Relaxed structures: Pm-3m TmMg(110) on P21/m MoTe2(001)

6 cells of TmMg(110) on 5 of MoTe2(001), with [1-11] along [100]; the film is strained by −2.2% and −4.5% in the plane and +1.6% along its normal. The learned potential PET-MAD placed the film on the substrate, for up to three pairs of terminations. DFT then relaxed up to 6 Å on each side of the interface, with the rest of the substrate held and the rest of the film rigid, and the same atoms of each slab alone.

The interface (30 Mg, 20 Mo, 40 Te and 30 Tm atoms), relaxed in r2SCAN+rVV10:
120
Lattice="0 6.3308 0 -17.4863 0 0 0 0 38.4" pbc="T T F"
Te -16.607 5.041 6.954
Te -13.11 5.041 6.954
Te -9.613 5.041 6.954
Te -6.115 5.041 6.954
Te -2.618 5.041 6.954
Te -14.861 1.897 7.524
Te -11.364 1.897 7.524
Te -7.867 1.897 7.524
Te -4.369 1.897 7.524
Te -0.872 1.897 7.524
Mo -14.86 4.376 8.905
Mo -11.363 4.376 8.905
Mo -7.865 4.376 8.905
Mo -4.368 4.376 8.905
Mo -0.871 4.376 8.905
Mo -16.612 0.332 9.105
Mo -13.115 0.332 9.105
Mo -9.618 0.332 9.105
Mo -6.121 0.332 9.105
Mo -2.623 0.332 9.105
Te -16.611 2.803 10.454
Te -13.113 2.803 10.454
Te -9.616 2.803 10.454
Te -6.119 2.803 10.454
Te -2.622 2.803 10.454
Te -14.863 5.999 11.054
Te -11.366 5.999 11.054
Te -7.869 5.999 11.054
Te -4.372 5.999 11.054
Te -0.874 5.999 11.054
Te -7.906 3.396 14.036
Te -4.337 3.433 13.962
Te -14.889 3.366 14.219
Te -11.416 3.343 14.263
Te -0.839 3.452 14.281
Te -9.681 0.127 14.603
Te -2.564 0.237 14.605
Te -6.123 0.315 14.584
Te -16.622 0.223 14.764
Te -13.143 0.252 14.887
Mo -6.087 4.115 15.899
Mo -2.799 4.11 16.045
Mo -8.06 1.715 16.115
Mo -4.227 1.798 16.074
Mo -9.545 4.011 16.099
Mo -16.507 4.084 16.215
Mo -13.2 4.062 16.196
Mo -11.147 1.668 16.324
Mo -0.926 1.779 16.349
Mo -15.044 1.759 16.354
Te -7.809 5.626 17.504
Te -4.408 5.735 17.522
Te -0.978 5.65 17.699
Te -11.281 5.515 17.773
Te -14.898 5.627 17.782
Te -6.154 2.403 17.889
Te -13.051 2.313 18.169
Te -2.78 2.544 18.236
Te -9.479 2.395 18.332
Te -16.682 2.461 18.366
Tm -2.688 0.16 20.22
Tm -11.277 0.804 20.323
Tm -8.616 4.621 20.268
Tm -17.015 4.831 20.281
Mg -11.631 3.975 20.493
Mg -5.705 5.857 20.511
Mg -14.122 5.726 20.641
Mg -8.204 1.431 20.688
Tm -14.445 2.499 20.715
Tm -5.318 2.709 20.665
Mg -17.404 1.563 20.922
Mg -2.347 3.463 20.864
Mg -9.889 5.877 23.032
Mg -3.92 1.502 23.108
Mg -7.043 3.734 23.085
Mg -1.147 5.795 23.056
Tm -6.907 0.548 23.201
Mg -12.773 1.53 23.175
Tm -9.935 2.713 23.163
Mg -15.778 3.704 23.17
Tm -12.812 4.714 23.202
Tm -4.088 4.717 23.186
Tm -15.693 0.488 23.266
Tm -1.118 2.656 23.399
Tm -11.337 0.528 25.849
Tm -2.593 0.528 25.849
Mg -17.165 1.583 25.849
Mg -8.422 1.583 25.849
Tm -14.251 2.639 25.849
Tm -5.508 2.639 25.849
Mg -11.337 3.694 25.849
Mg -2.593 3.694 25.849
Tm -17.165 4.749 25.849
Tm -8.422 4.749 25.849
Mg -14.251 5.804 25.849
Mg -5.508 5.804 25.849
Mg -12.797 1.583 28.508
Mg -4.054 1.583 28.508
Mg -15.712 3.694 28.508
Mg -6.968 3.694 28.508
Mg -9.883 5.804 28.508
Mg -1.14 5.804 28.508
Tm -15.714 0.527 28.664
Tm -6.971 0.527 28.664
Tm -9.886 2.637 28.664
Tm -1.143 2.637 28.664
Tm -12.8 4.748 28.664
Tm -4.057 4.748 28.664
Tm -11.338 0.531 31.187
Tm -2.595 0.531 31.187
Tm -14.252 2.642 31.187
Tm -5.509 2.642 31.187
Tm -17.167 4.752 31.187
Tm -8.424 4.752 31.187
Mg -17.168 1.588 31.44
Mg -8.425 1.588 31.44
Mg -11.339 3.698 31.44
Mg -2.596 3.698 31.44
Mg -14.254 5.808 31.44
Mg -5.51 5.808 31.44

The strained slab of Pm-3m TmMg(110) alone (30 Mg and 30 Tm atoms), relaxed in r2SCAN+rVV10:
60
Lattice="0 6.3308 0 -17.4863 0 0 0 0 25.6" pbc="T T F"
Mg -17.141 1.671 7.226
Mg -8.398 1.671 7.226
Mg -11.312 3.781 7.226
Mg -2.569 3.781 7.226
Mg -14.226 5.891 7.226
Mg -5.483 5.891 7.226
Tm -11.312 0.615 7.696
Tm -2.569 0.615 7.696
Tm -14.226 2.726 7.696
Tm -5.483 2.726 7.696
Tm -17.141 4.836 7.696
Tm -8.398 4.836 7.696
Tm -15.684 0.616 9.996
Tm -6.94 0.616 9.996
Tm -9.855 2.726 9.996
Tm -1.112 2.726 9.996
Tm -12.769 4.836 9.996
Tm -4.026 4.836 9.996
Mg -12.769 1.671 10.264
Mg -4.026 1.671 10.264
Mg -15.683 3.781 10.264
Mg -6.94 3.781 10.264
Mg -9.855 5.891 10.264
Mg -1.111 5.891 10.264
Tm -11.311 0.616 12.807
Tm -2.568 0.616 12.807
Mg -17.14 1.671 12.807
Mg -8.397 1.671 12.807
Tm -14.226 2.726 12.807
Tm -5.483 2.726 12.807
Mg -11.311 3.781 12.807
Mg -2.568 3.781 12.807
Tm -17.14 4.836 12.807
Tm -8.397 4.836 12.807
Mg -14.226 5.891 12.807
Mg -5.483 5.891 12.807
Mg -12.772 1.671 15.466
Mg -4.029 1.671 15.466
Mg -15.686 3.781 15.466
Mg -6.943 3.781 15.466
Mg -9.858 5.891 15.466
Mg -1.115 5.891 15.466
Tm -15.689 0.615 15.622
Tm -6.946 0.615 15.622
Tm -9.861 2.725 15.622
Tm -1.117 2.725 15.622
Tm -12.775 4.835 15.622
Tm -4.032 4.835 15.622
Tm -11.313 0.619 18.145
Tm -2.57 0.619 18.145
Tm -14.227 2.729 18.145
Tm -5.484 2.729 18.145
Tm -17.142 4.839 18.145
Tm -8.398 4.839 18.145
Mg -17.143 1.675 18.398
Mg -8.4 1.675 18.398
Mg -11.314 3.785 18.398
Mg -2.571 3.785 18.398
Mg -14.228 5.896 18.398
Mg -5.485 5.896 18.398

The interface (30 Mg, 20 Mo, 40 Te and 30 Tm atoms), relaxed in r2SCAN+rVV10:
120
Lattice="0 6.3308 0 -17.4863 0 0 0 0 38.4" pbc="T T F"
Te -14.863 3.628 6.96
Te -11.366 3.628 6.96
Te -7.869 3.628 6.96
Te -4.371 3.628 6.96
Te -0.874 3.628 6.96
Te -16.612 0.441 7.532
Te -13.115 0.441 7.532
Te -9.618 0.441 7.532
Te -6.12 0.441 7.532
Te -2.623 0.441 7.532
Mo -16.611 4.297 8.909
Mo -13.113 4.297 8.909
Mo -9.616 4.297 8.909
Mo -6.119 4.297 8.909
Mo -2.622 4.297 8.909
Mo -14.866 2.01 9.112
Mo -11.368 2.01 9.112
Mo -7.871 2.01 9.112
Mo -4.374 2.01 9.112
Mo -0.877 2.01 9.112
Te -14.87 5.863 10.459
Te -11.373 5.863 10.459
Te -7.876 5.863 10.459
Te -4.378 5.863 10.459
Te -0.881 5.863 10.459
Te -16.612 2.672 11.061
Te -13.115 2.672 11.061
Te -9.617 2.672 11.061
Te -6.12 2.672 11.061
Te -2.623 2.672 11.061
Te -6.157 5.257 13.943
Te -2.587 5.292 14.017
Te -13.091 5.323 14.204
Te -16.563 5.354 14.229
Te -9.651 5.237 14.273
Te -4.372 2.041 14.565
Te -7.926 2.119 14.593
Te -0.811 2.232 14.577
Te -11.356 2.138 14.748
Te -14.836 2.109 14.865
Mo -4.412 4.571 15.88
Mo -7.684 4.575 16.032
Mo -6.263 0.557 16.058
Mo -2.43 0.647 16.09
Mo -0.93 4.68 16.076
Mo -14.8 4.632 16.173
Mo -11.474 4.607 16.201
Mo -12.934 0.604 16.334
Mo -9.57 0.586 16.335
Mo -16.829 0.693 16.297
Te -6.079 2.952 17.51
Te -2.678 3.062 17.479
Te -9.517 3.049 17.679
Te -16.697 3.175 17.746
Te -13.089 3.066 17.764
Te -4.331 6.284 17.868
Te -14.929 0.047 18.149
Te -7.713 6.148 18.218
Te -11.3 6.234 18.347
Te -1.01 6.301 18.303
Tm -7.812 2.206 20.199
Tm -1.876 4.08 20.238
Tm -16.705 1.559 20.302
Tm -10.967 3.871 20.269
Mg -4.799 2.868 20.486
Mg -16.346 4.721 20.472
Mg -13.864 2.98 20.613
Tm -5.186 6.015 20.64
Mg -2.295 0.946 20.654
Tm -13.534 6.209 20.697
Mg -8.147 5.233 20.845
Mg -10.577 0.808 20.899
Mg -0.594 2.839 23.007
Mg -9.34 2.922 23.037
Mg -6.565 0.882 23.09
Mg -3.448 4.989 23.052
Tm -0.552 6.001 23.136
Mg -15.203 0.864 23.154
Tm -3.577 1.846 23.171
Tm -12.279 1.902 23.24
Tm -15.156 4.012 23.181
Tm -6.4 3.995 23.166
Mg -12.19 5.019 23.152
Tm -9.366 6.065 23.373
Mg -10.806 0.808 25.826
Mg -2.063 0.808 25.826
Tm -16.635 1.863 25.826
Tm -7.891 1.863 25.826
Mg -13.72 2.919 25.826
Mg -4.977 2.919 25.826
Tm -10.806 3.974 25.826
Tm -2.063 3.974 25.826
Mg -16.635 5.029 25.826
Mg -7.891 5.029 25.826
Tm -13.72 6.084 25.826
Tm -4.977 6.084 25.826
Mg -15.181 0.808 28.485
Mg -6.438 0.808 28.485
Mg -9.352 2.919 28.485
Mg -0.609 2.919 28.485
Mg -12.266 5.029 28.485
Mg -3.523 5.029 28.485
Tm -12.269 1.862 28.642
Tm -3.526 1.862 28.642
Tm -15.184 3.973 28.642
Tm -6.441 3.973 28.642
Tm -9.355 6.083 28.642
Tm -0.612 6.083 28.642
Tm -16.636 1.867 31.165
Tm -7.893 1.867 31.165
Tm -10.807 3.977 31.165
Tm -2.064 3.977 31.165
Tm -13.722 6.087 31.165
Tm -4.979 6.087 31.165
Mg -10.808 0.813 31.418
Mg -2.065 0.813 31.418
Mg -13.723 2.923 31.418
Mg -4.98 2.923 31.418
Mg -16.637 5.033 31.418
Mg -7.894 5.033 31.418
